Relaxed structures from a DFT study of AlMeCl2 adsorbed on Si(100)-(2×1), with one H on each dimer atom

They can include metastable forms and reference structures, such as a clean host or a free molecule. Learned potentials proposed many of the starting structures, and made any amorphous part.

A slab (AlCCl2H27Si56), relaxed in r2SCAN+rVV10 with the first 32 atoms held:
87
Lattice="10.8715 0 0 0 10.8715 0 0 0 31" pbc="T T F"
H 0.806 0.806 5.006
H 6.239 0.804 5
H 1.912 1.912 5.006
H 7.35 1.914 5
H 3.524 3.524 5.006
H 8.957 3.522 5
H 4.63 4.63 5.006
H 10.068 4.632 5
H 0.804 6.239 5
H 6.242 6.242 5.006
H 7.348 7.348 5.006
H 1.914 7.35 5
H 3.522 8.957 5
H 8.959 8.959 5.006
H 4.632 10.068 5
H 10.066 10.066 5.006
Si 0 0 5.928
Si 5.436 0 5.928
Si 2.718 2.718 5.928
Si 8.154 2.718 5.928
Si 0 5.436 5.928
Si 5.436 5.436 5.928
Si 2.718 8.154 5.928
Si 8.154 8.154 5.928
Si 4.077 1.359 7.287
Si 9.513 1.359 7.287
Si 1.359 4.077 7.287
Si 6.795 4.077 7.287
Si 4.077 6.795 7.287
Si 9.513 6.795 7.287
Si 1.359 9.513 7.287
Si 6.795 9.513 7.287
Si 8.129 0.025 8.645
Si 5.46 2.693 8.645
Si 10.847 2.74 8.643
Si 8.176 5.413 8.642
Si 2.698 5.456 8.644
Si 0.023 8.132 8.645
Si 5.414 8.179 8.643
Si 2.741 10.85 8.643
Si 1.361 1.362 9.917
Si 4.08 4.074 9.92
Si 6.792 6.793 9.917
Si 9.511 9.515 9.92
Si 6.796 1.358 10.09
Si 9.504 4.07 10.081
Si 1.361 6.793 10.08
Si 4.084 9.522 10.081
Si 0 0.004 11.234
Si 2.724 2.712 11.236
Si 5.442 5.43 11.236
Si 8.15 8.153 11.234
Si 5.431 0.012 11.498
Si 8.142 2.722 11.498
Si 10.869 5.425 11.469
Si 2.729 8.157 11.469
Si 9.604 1.31 12.735
Si 1.43 3.999 12.71
Si 6.709 4.151 12.749
Si 4.155 6.724 12.71
Si 9.432 6.849 12.708
Si 6.844 9.42 12.735
Si 1.304 9.593 12.708
Si 4.003 1.445 12.75
Si 8.716 10.309 13.835
Si 3.201 4.953 13.923
Si 10.409 8.616 13.909
Si 2.215 0.502 13.952
Si 0.529 2.214 13.957
Si 4.897 3.258 13.962
Si 7.652 5.938 13.952
Si 5.941 7.624 13.957
H 2.557 0.11 15.348
H 2.814 5.34 15.312
H 8.045 5.594 15.347
H 10.736 8.289 15.328
H 8.456 10.569 15.325
H 0.174 2.598 15.351
H 5.213 2.943 15.376
H 5.557 7.977 15.352
Cl 5.548 0.079 16.037
Cl 8.071 2.594 16.064
Al 7.517 0.621 16.614
H 8.152 9.576 18.161
C 8.33 10.653 18.151
H 9.409 10.822 18.178
H 7.911 0.192 19.074

A slab (AlCCl2H27Si56), relaxed in r2SCAN+rVV10 with the first 32 atoms held:
87
Lattice="10.8715 0 0 0 10.8715 0 0 0 31" pbc="T T F"
H 0.806 0.806 5.006
H 6.239 0.804 5
H 1.912 1.912 5.006
H 7.35 1.914 5
H 3.524 3.524 5.006
H 8.957 3.522 5
H 4.63 4.63 5.006
H 10.068 4.632 5
H 0.804 6.239 5
H 6.242 6.242 5.006
H 7.348 7.348 5.006
H 1.914 7.35 5
H 3.522 8.957 5
H 8.959 8.959 5.006
H 4.632 10.068 5
H 10.066 10.066 5.006
Si 0 0 5.928
Si 5.436 0 5.928
Si 2.718 2.718 5.928
Si 8.154 2.718 5.928
Si 0 5.436 5.928
Si 5.436 5.436 5.928
Si 2.718 8.154 5.928
Si 8.154 8.154 5.928
Si 4.077 1.359 7.287
Si 9.513 1.359 7.287
Si 1.359 4.077 7.287
Si 6.795 4.077 7.287
Si 4.077 6.795 7.287
Si 9.513 6.795 7.287
Si 1.359 9.513 7.287
Si 6.795 9.513 7.287
Si 8.127 0.023 8.643
Si 5.458 2.693 8.645
Si 10.854 2.74 8.643
Si 8.178 5.413 8.643
Si 2.694 5.456 8.645
Si 0.022 8.13 8.644
Si 5.413 8.181 8.642
Si 2.744 10.85 8.645
Si 1.365 1.361 9.922
Si 4.073 4.071 9.921
Si 6.8 6.804 9.912
Si 9.507 9.511 9.915
Si 6.788 1.354 10.087
Si 9.517 4.076 10.08
Si 1.359 6.793 10.083
Si 4.082 9.518 10.086
Si 10.867 0.001 11.221
Si 5.431 5.447 11.216
Si 8.149 8.159 11.243
Si 2.722 2.713 11.255
Si 8.162 2.707 11.471
Si 0 5.433 11.486
Si 2.719 8.159 11.475
Si 5.441 10.866 11.506
Si 9.592 1.278 12.72
Si 1.426 3.997 12.739
Si 6.74 4.168 12.687
Si 4.158 6.731 12.714
Si 9.438 6.87 12.723
Si 1.279 9.592 12.704
Si 3.984 1.402 12.762
Si 6.877 9.437 12.755
Si 4.906 3.273 13.844
Si 3.206 4.965 13.942
Si 7.647 5.942 13.94
Si 10.377 8.656 13.935
Si 2.175 0.49 13.97
Si 0.492 2.209 13.959
Si 5.941 7.639 13.956
Si 8.681 10.362 13.955
H 2.502 0.05 15.349
H 0.087 2.587 15.343
H 5.425 3.004 15.263
H 2.882 5.332 15.349
H 8.02 5.534 15.327
H 10.769 8.278 15.324
H 5.556 7.976 15.355
H 8.351 10.743 15.356
Cl 5.416 0.098 16.078
Al 5.067 2.055 16.827
Cl 3.018 2.555 17.03
H 6.984 3.643 17.387
C 6.406 2.899 17.941
H 7.112 2.161 18.327
H 5.945 3.41 18.789

A slab (AlCCl2H27Si56), relaxed in r2SCAN+rVV10 with the first 32 atoms held:
87
Lattice="10.8715 0 0 0 10.8715 0 0 0 31" pbc="T T F"
H 0.806 0.806 5.006
H 6.239 0.804 5
H 1.912 1.912 5.006
H 7.35 1.914 5
H 3.524 3.524 5.006
H 8.957 3.522 5
H 4.63 4.63 5.006
H 10.068 4.632 5
H 0.804 6.239 5
H 6.242 6.242 5.006
H 7.348 7.348 5.006
H 1.914 7.35 5
H 3.522 8.957 5
H 8.959 8.959 5.006
H 4.632 10.068 5
H 10.066 10.066 5.006
Si 0 0 5.928
Si 5.436 0 5.928
Si 2.718 2.718 5.928
Si 8.154 2.718 5.928
Si 0 5.436 5.928
Si 5.436 5.436 5.928
Si 2.718 8.154 5.928
Si 8.154 8.154 5.928
Si 4.077 1.359 7.287
Si 9.513 1.359 7.287
Si 1.359 4.077 7.287
Si 6.795 4.077 7.287
Si 4.077 6.795 7.287
Si 9.513 6.795 7.287
Si 1.359 9.513 7.287
Si 6.795 9.513 7.287
Si 8.138 0.003 8.644
Si 5.452 2.714 8.644
Si 10.845 2.745 8.641
Si 8.18 5.41 8.647
Si 2.716 5.451 8.643
Si 0.004 8.138 8.643
Si 5.413 8.177 8.645
Si 2.74 10.85 8.642
Si 1.355 1.363 9.91
Si 6.796 6.793 9.921
Si 6.796 1.36 10.038
Si 4.106 4.105 9.965
Si 1.358 6.793 10.036
Si 9.485 9.484 9.965
Si 9.514 4.075 10.091
Si 4.076 9.514 10.081
Si 10.865 0.001 11.226
Si 2.717 2.725 11.227
Si 5.483 5.476 11.309
Si 8.115 8.106 11.308
Si 5.445 0.03 11.446
Si 2.686 8.145 11.443
Si 8.139 2.688 11.456
Si 0.03 5.45 11.455
Si 9.584 1.281 12.718
Si 3.998 1.437 12.705
Si 1.437 4.005 12.719
Si 6.75 4.109 12.749
Si 4.105 6.747 12.729
Si 9.482 6.84 12.748
Si 6.843 9.48 12.731
Si 1.28 9.591 12.704
Si 2.209 0.508 13.924
Si 0.509 2.208 13.93
Si 4.925 3.207 13.947
Si 10.382 8.664 13.947
Si 3.225 4.923 13.952
Si 5.269 8.317 14.035
Si 8.666 10.365 13.953
Si 8.309 5.282 14.075
H 9.357 4.232 14.319
H 4.251 9.344 14.408
H 2.572 0.144 15.324
H 0.148 2.57 15.332
H 5.27 2.794 15.336
H 10.794 8.318 15.335
H 2.851 5.293 15.351
H 8.297 10.742 15.351
H 5.71 6.566 15.737
C 5.921 7.643 15.695
H 6.984 7.9 15.788
Al 7.735 5.856 16.363
H 5.413 8.094 16.548
Cl 6.502 4.576 17.488
Cl 9.005 7.104 17.483
